Relaxed structures from a DFT study of rutile TiO2; (111) film at +2% biaxial strain

They can include metastable forms, forms that only their symmetry keeps from distorting, and reference structures, such as a clean host or a free molecule. Many lattices were held, and may come from another functional. Learned potentials proposed many of the starting structures, and made any amorphous part.

A crystal, started in the rutile structure (TiO2), loosely relaxed in PBEsol while clamped as a (111) film:
{"group": "Cm", "cell": {"a": 6.559, "b": 6.626, "c": 2.939, "beta": 91.69}, "sites": [["O", "2a", 0.1953, 0.5, 0.9965], ["O", "2a", 0.3051, 0, 0.9867], ["O", "4b", 0.4996, 0.3045, 0.492], ["Ti", "2a", 0.495, 0.5, 0.0328], ["Ti", "2a", 0.4958, 0, 0.524]]}

A crystal, started in the rutile structure (TiO2), relaxed in PBEsol while clamped as a (111) film:
{"group": "Cc", "cell": {"a": 13.276, "b": 6.626, "c": 6.546, "beta": 117.72}, "sites": [["O", "4a", 0.0012, 0.2491, 0.5524], ["O", "4a", 0.1246, 0.4431, 0.3695], ["O", "4a", 0.125, 0.055, 0.3704], ["O", "4a", 0.2483, 0.2501, 0.1888], ["O", "4a", 0.2512, 0.252, 0.8024], ["O", "4a", 0.3737, 0.0558, 0.619], ["O", "4a", 0.3744, 0.4435, 0.6192], ["O", "4a", 0.4983, 0.2503, 0.4386], ["Ti", "4a", 0.1212, 0.2338, 0.8623], ["Ti", "4a", 0.2471, 0.2484, 0.4861], ["Ti", "4a", 0.3711, 0.2699, 0.1121], ["Ti", "4a", 0.4972, 0.2294, 0.7368]]}

A crystal, started in the rutile structure (TiO2), relaxed in PBEsol while clamped as a (111) film:
{"group": "C2", "cell": {"a": 13.281, "b": 6.626, "c": 6.552, "beta": 117.78}, "sites": [["O", "4c", 0.0013, 0.2488, 0.307], ["O", "4c", 0.0018, 0.7504, 0.8071], ["O", "4c", 0.1254, 0.0556, 0.1261], ["O", "4c", 0.1254, 0.4431, 0.1251], ["O", "4c", 0.1254, 0.9439, 0.6252], ["O", "4c", 0.1255, 0.556, 0.6252], ["O", "4c", 0.2481, 0.7505, 0.4423], ["O", "4c", 0.2487, 0.2487, 0.943], ["Ti", "2a", 0, 0.2707, 0], ["Ti", "2b", 0, 0.7285, 0.5], ["Ti", "4c", 0.1247, 0.2307, 0.6157], ["Ti", "4c", 0.125, 0.7681, 0.1337], ["Ti", "4c", 0.2499, 0.7493, 0.7639]]}

A crystal, started in the rutile structure (TiO2), relaxed in r2SCAN+rVV10 while clamped as a (111) film:
{"group": "C2", "cell": {"a": 13.312, "b": 6.612, "c": 6.537, "beta": 117.61}, "sites": [["O", "4c", 0.0015, 0.2487, 0.3069], ["O", "4c", 0.0016, 0.7504, 0.8068], ["O", "4c", 0.1252, 0.4436, 0.1249], ["O", "4c", 0.1252, 0.5555, 0.6251], ["O", "4c", 0.1254, 0.0553, 0.1259], ["O", "4c", 0.1255, 0.9441, 0.6255], ["O", "4c", 0.2483, 0.7503, 0.4429], ["O", "4c", 0.2486, 0.2488, 0.9433], ["Ti", "2a", 0, 0.2691, 0], ["Ti", "2b", 0, 0.7301, 0.5], ["Ti", "4c", 0.1249, 0.2328, 0.6194], ["Ti", "4c", 0.1251, 0.7661, 0.1307], ["Ti", "4c", 0.2499, 0.7493, 0.7585]]}
